Relaxed structures from a DFT study of interstitial Lu in Al2Lu (Fd-3m)

They can include metastable forms and reference structures, such as a clean host or a free molecule. Learned potentials proposed many of the starting structures, and made any amorphous part.

A periodic cell (Al64Lu33), relaxed in r2SCAN:
97
Lattice="7.7037 7.7037 7.7037 -7.7037 7.7037 7.7037 7.7037 -7.7037 7.7037" pbc="T T T"
Lu 1.899 1.882 1.928
Al -0.914 0.979 2.884
Al 1.48 -0.778 3.362
Al 4.828 -2.89 4.828
Al 2.909 2.9 4.831
Al 0.924 1.081 4.919
Lu 1.918 5.78 5.78
Lu 1.972 -1.967 5.872
Al 6.739 -2.871 6.746
Al -0.955 4.817 6.719
Al -2.919 6.724 6.744
Al 4.83 -0.959 6.762
Al 2.907 0.977 6.769
Al 0.982 2.917 6.77
Lu -3.689 3.76 7.633
Lu 7.705 0.003 7.706
Lu 3.821 3.827 7.693
Al 2.745 6.777 8.619
Al 6.729 -4.774 8.664
Al 2.898 -0.964 8.681
Al 4.828 0.979 8.672
Al -0.951 2.867 8.658
Al 6.754 3.016 8.707
Al 0.907 4.814 8.664
Al -4.91 6.719 8.677
Al -2.919 8.652 8.672
Lu 7.564 6.169 9.23
Lu 5.78 -1.919 9.627
Lu 1.917 1.912 9.627
Lu -1.939 5.774 9.622
Lu 1.918 9.616 9.617
Lu 5.153 5.692 9.702
Al 10.591 -2.905 10.592
Al 8.666 -0.975 10.596
Al 6.744 0.981 10.586
Al 4.764 2.843 10.626
Al -4.785 4.794 10.602
Al 0.908 6.733 10.582
Al -0.954 8.677 10.58
Al 4.823 10.577 10.583
Al 2.713 4.746 10.65
Lu -0.026 3.85 11.546
Lu 7.689 3.859 11.538
Lu 7.71 -3.835 11.554
Lu 3.843 -0.015 11.559
Lu 3.822 7.703 11.569
Lu -3.688 7.764 11.636
Al 0.977 0.983 12.444
Al 6.754 6.689 12.38
Al 4.819 -2.895 12.501
Al 6.728 -0.957 12.51
Al 8.651 0.967 12.512
Al 2.876 2.864 12.532
Al 10.587 2.886 12.51
Al -0.95 6.739 12.529
Al 0.983 8.627 12.479
Al 2.909 10.566 12.496
Al -2.88 12.517 12.523
Al 4.764 4.77 12.553
Lu -1.973 1.973 13.423
Lu 5.768 1.918 13.478
Lu 1.917 5.769 13.484
Lu -1.912 9.644 13.491
Lu 5.791 9.609 13.456
Lu 1.899 13.468 13.514
Al 0.924 10.477 14.316
Al 12.502 -0.958 14.441
Al 2.874 0.965 14.432
Al 10.574 0.97 14.426
Al 8.651 2.884 14.429
Al 0.977 2.952 14.413
Al 6.744 4.811 14.415
Al 4.829 6.724 14.417
Al 2.908 8.627 14.419
Al -0.914 12.513 14.419
Lu -0.1 0.322 15.074
Lu 7.666 -0.002 15.398
Lu 3.843 3.837 15.411
Lu 11.56 3.84 15.415
Lu 7.705 7.69 15.393
Al 1.478 12.035 16.174
Al 12.502 0.955 16.354
Al 6.728 2.886 16.354
Al 0.969 4.816 16.375
Al 8.666 4.8 16.371
Al 2.898 6.716 16.36
Al 4.829 8.634 16.355
Lu 5.78 5.769 17.316
Lu 1.972 9.524 17.363
Al 4.819 2.896 18.292
Al 10.591 4.805 18.301
Al 8.673 6.725 18.284
Al 6.739 8.651 18.267
Al 4.828 10.568 18.287
Lu 7.71 3.843 19.231
Lu 3.856 7.685 19.259
Al 6.729 6.732 20.17

A periodic cell (Al64Lu33), relaxed in r2SCAN:
97
Lattice="7.7037 7.7037 7.7037 -7.7037 7.7037 7.7037 7.7037 -7.7037 7.7037" pbc="T T T"
Lu 1.824 1.882 1.898
Al -2.884 2.884 2.886
Lu 3.764 -0.161 3.924
Lu 0.007 3.852 3.851
Al 4.821 -2.896 4.838
Al 0.927 0.946 4.841
Al 4.813 4.768 4.842
Al 2.778 2.929 4.944
Lu -1.931 1.937 5.777
Lu -5.726 5.827 5.838
Lu 1.944 5.766 5.77
Al -0.961 4.804 6.731
Al -2.886 6.729 6.729
Al 4.817 6.734 6.738
Al 6.75 -2.874 6.75
Al 4.812 -0.965 6.76
Al 2.866 0.945 6.764
Al 0.927 2.871 6.781
Al 6.736 4.828 6.794
Lu 0.064 7.542 7.624
Lu 3.873 -3.856 7.706
Lu 0.003 0.032 7.691
Lu 7.692 0.011 7.701
Lu 3.846 3.847 7.733
Lu -3.85 3.879 7.714
Lu 7.689 7.701 7.705
Al 6.732 -4.812 8.665
Al 2.877 -0.969 8.678
Al 4.808 0.967 8.663
Al -0.967 2.946 8.678
Al 6.729 2.885 8.68
Al 0.977 4.808 8.681
Al 8.655 4.818 8.697
Al -4.835 6.729 8.678
Al 2.899 6.738 8.673
Al -2.906 8.638 8.659
Al 4.802 8.67 8.669
Lu 5.788 -1.926 9.633
Lu 1.916 1.936 9.644
Lu 9.62 1.937 9.634
Lu -1.926 5.793 9.639
Lu 5.773 5.777 9.649
Al 2.934 -2.875 10.597
Al 8.686 -0.975 10.589
Al 0.959 -0.945 10.61
Al 6.743 0.956 10.58
Al -0.922 1.109 10.641
Al -2.886 2.946 10.597
Al 4.804 2.891 10.593
Al 2.89 4.83 10.611
Al 10.574 4.804 10.603
Al 8.638 6.728 10.609
Al 0.952 6.772 10.589
Al 6.719 8.659 10.604
Al -0.981 8.764 10.584
Al -3.368 10.079 10.789
Lu 3.844 -0.002 11.549
Lu 11.534 0.032 11.568
Lu 0.002 3.891 11.566
Lu 7.694 3.852 11.571
Lu 3.841 7.715 11.553
Lu 0.326 11.657 11.891
Al 4.837 -2.885 12.515
Al 6.748 -0.976 12.498
Al 8.685 0.946 12.492
Al 0.974 0.983 12.538
Al 2.888 2.907 12.535
Al 10.624 2.871 12.491
Al 4.814 4.813 12.549
Al 6.728 6.729 12.547
Al -0.976 6.772 12.516
Al 0.969 8.683 12.533
Al 2.956 10.581 12.552
Lu 5.741 1.882 13.388
Lu -1.935 9.659 13.45
Lu -1.92 1.936 13.481
Lu 1.922 5.79 13.486
Lu 9.613 5.766 13.508
Al 8.788 2.93 14.342
Al 10.607 0.945 14.43
Al 4.774 6.793 14.411
Al 2.868 8.681 14.433
Al 2.89 0.97 14.454
Al 0.971 2.907 14.452
Al 0.988 10.581 14.521
Al 6.693 4.803 14.584
Lu 3.863 3.868 15.427
Al 6.929 2.374 15.899
Al 2.847 6.793 16.338
Al 4.75 8.845 16.314
Al 0.985 4.813 16.378
Al 8.687 4.768 16.376
Lu 9.589 1.955 17.333
Lu 5.696 6.404 17.261
Lu 6.173 3.994 17.736
Al 3.02 4.803 18.257
Al 6.75 6.759 20.227
